Relaxed crystal structures

FeCo4Al3 (Im-3m), relaxed in revTPSS:
{"group": "Im-3m", "cell": {"a": 5.633}, "sites": [["Fe", "2a", 0, 0, 0], ["Al", "6b", 0, 0.5, 0.5], ["Co", "8c", 0.25, 0.25, 0.25]]}
